Relaxed structures: Fm-3m CaF2(110) on R-3c NdAlO3(10-14)

2 cells of CaF2(110) on 1 of NdAlO3(10-14), with [001] along [1-210]; the film is strained by −2.0% and −2.4% in the plane and +2.1% along its normal. The learned potential PET-MAD placed the film on the substrate, for up to three pairs of terminations. DFT then relaxed up to 6 Å on each side of the interface, with the rest of the substrate held and the rest of the film rigid, and the same atoms of each slab alone.

The interface (14 Al, 20 Ca, 40 F, 14 Nd and 42 O atoms), relaxed in r2SCAN+rVV10:
130
Lattice="5.3164 0 0 0 7.4902 0 0 0 51.2" pbc="T T F"
O 1.67 3.624 6.815
O 3.642 7.37 6.817
O 0.041 1.733 7.784
Nd 2.65 1.732 7.778
Nd 2.665 5.48 7.777
O 5.276 5.481 7.782
Al 0.21 3.614 7.914
Al 5.105 7.358 7.915
O 3.891 3.571 8.944
O 1.423 7.316 8.948
O 1.191 3.666 9.424
O 4.122 7.412 9.425
Nd 0.009 1.739 10.536
O 2.555 1.747 10.521
Al 2.665 3.62 10.523
O 2.762 5.492 10.521
Nd 5.306 5.484 10.536
Al 2.65 7.365 10.525
O 4.111 3.519 11.735
O 1.205 7.264 11.736
O 1.453 3.739 12.016
O 3.863 7.484 12.015
O 0.251 1.759 13.211
Nd 2.658 1.759 13.211
Al 0 3.631 13.211
Nd 2.658 5.504 13.211
O 5.066 5.504 13.211
Al 0 7.376 13.211
O 3.862 3.468 14.406
O 1.454 7.213 14.406
O 4.113 0.079 14.655
O 1.204 3.824 14.655
Nd 0 1.787 15.849
O 2.408 1.787 15.849
Al 2.658 3.66 15.849
Nd 0 5.532 15.849
O 2.909 5.532 15.849
Al 2.658 7.405 15.849
O 4.113 3.496 17.044
O 1.204 7.241 17.044
O 3.862 0.107 17.293
O 1.454 3.852 17.293
O 0.251 1.816 18.487
Nd 2.658 1.816 18.487
Al 0 3.688 18.487
Nd 2.658 5.561 18.487
O 5.066 5.561 18.487
Al 0 7.433 18.487
O 3.803 3.566 19.616
O 1.513 7.313 19.616
O 4.152 0.085 20.016
O 1.164 3.829 20.016
Nd 0.038 1.855 21.075
Nd 5.279 5.6 21.075
O 2.504 1.845 21.16
Al 2.681 3.713 21.179
O 2.812 5.59 21.153
Al 2.635 7.457 21.179
O 4.249 3.648 22.114
O 1.067 7.39 22.114
O 3.702 0.055 22.901
O 1.614 3.804 22.901
Al 5.189 3.723 23.588
Al 0.127 7.467 23.588
O 0.11 1.862 23.7
O 5.205 5.607 23.705
Nd 2.625 1.847 24.108
Nd 2.69 5.593 24.117
O 3.874 3.681 24.831
O 1.439 7.43 24.832
F 3.921 1.49 26.445
F 1.385 5.236 26.447
F 3.951 5.779 26.543
F 1.352 2.031 26.55
Ca 5.123 3.646 26.701
Ca 0.184 7.393 26.7
Ca 2.645 1.773 28.506
Ca 2.661 5.519 28.507
F 3.933 3.634 28.552
F 1.261 3.671 28.634
F 1.372 7.378 28.553
F 4.045 7.415 28.632
F 1.344 1.756 30.504
F 3.959 1.801 30.52
Ca 0.004 3.651 30.543
F 1.345 5.546 30.52
F 3.961 5.501 30.504
Ca 5.301 7.396 30.543
Ca 2.652 1.778 32.475
F 1.303 3.65 32.474
F 4 3.651 32.474
Ca 2.652 5.524 32.475
F 1.303 7.395 32.474
F 4 7.396 32.474
F 1.342 1.778 34.434
F 3.961 1.778 34.434
Ca 5.31 3.651 34.434
F 1.342 5.523 34.434
F 3.961 5.523 34.434
Ca 5.31 7.396 34.434
Ca 2.652 1.778 36.394
F 1.303 3.65 36.393
F 4 3.651 36.393
Ca 2.652 5.524 36.394
F 1.303 7.395 36.393
F 4 7.396 36.393
F 1.342 1.778 38.352
F 3.961 1.778 38.353
Ca 5.31 3.651 38.353
F 1.342 5.523 38.352
F 3.961 5.523 38.353
Ca 5.31 7.396 38.353
Ca 2.653 1.778 40.291
F 1.302 3.649 40.321
F 4.005 3.649 40.321
Ca 2.653 5.523 40.291
F 1.302 7.394 40.321
F 4.005 7.394 40.321
F 1.335 1.775 42.25
F 3.966 1.776 42.248
F 1.335 5.52 42.25
F 3.966 5.521 42.248
Ca 5.309 3.648 42.346
Ca 5.309 7.393 42.346
Ca 2.652 1.775 44.069
Ca 2.652 5.52 44.069
F 1.362 3.647 44.256
F 3.943 3.648 44.252
F 1.362 7.392 44.256
F 3.943 7.393 44.252

The strained slab of Fm-3m CaF2(110) alone (20 Ca and 40 F atoms), relaxed in r2SCAN+rVV10:
60
Lattice="5.3164 0 0 0 7.4902 0 0 0 30.72" pbc="T T F"
F 1.286 1.769 6.543
F 4.015 1.769 6.543
F 1.286 5.514 6.543
F 4.015 5.514 6.543
Ca 5.309 3.642 6.709
Ca 5.309 7.387 6.709
Ca 2.651 1.77 8.441
Ca 2.651 5.515 8.441
F 1.309 3.642 8.535
F 3.992 3.642 8.534
F 1.309 7.387 8.535
F 3.992 7.388 8.534
F 1.341 1.77 10.459
F 3.959 1.77 10.459
Ca 5.308 3.643 10.489
F 1.341 5.515 10.459
F 3.959 5.516 10.459
Ca 5.308 7.388 10.489
Ca 2.65 1.772 12.421
F 1.301 3.643 12.42
F 3.998 3.644 12.42
Ca 2.65 5.517 12.421
F 1.301 7.388 12.42
F 3.998 7.389 12.42
F 1.34 1.771 14.38
F 3.959 1.771 14.38
Ca 5.308 3.644 14.38
F 1.34 5.516 14.38
F 3.959 5.516 14.38
Ca 5.308 7.389 14.38
Ca 2.65 1.772 16.34
F 1.301 3.643 16.339
F 3.998 3.644 16.339
Ca 2.65 5.517 16.34
F 1.301 7.388 16.339
F 3.998 7.389 16.339
F 1.34 1.771 18.298
F 3.959 1.771 18.299
Ca 5.308 3.644 18.299
F 1.34 5.516 18.298
F 3.959 5.516 18.299
Ca 5.308 7.389 18.299
Ca 2.651 1.771 20.237
Ca 2.651 5.516 20.237
F 1.3 3.642 20.267
F 4.003 3.642 20.267
F 1.3 7.387 20.267
F 4.002 7.387 20.267
F 1.333 1.768 22.195
F 3.964 1.769 22.194
F 1.333 5.513 22.195
F 3.964 5.514 22.194
Ca 5.307 3.641 22.291
Ca 5.307 7.386 22.291
Ca 2.65 1.768 24.015
Ca 2.65 5.513 24.015
F 1.36 3.64 24.202
F 3.941 3.641 24.197
F 1.36 7.385 24.202
F 3.941 7.386 24.197
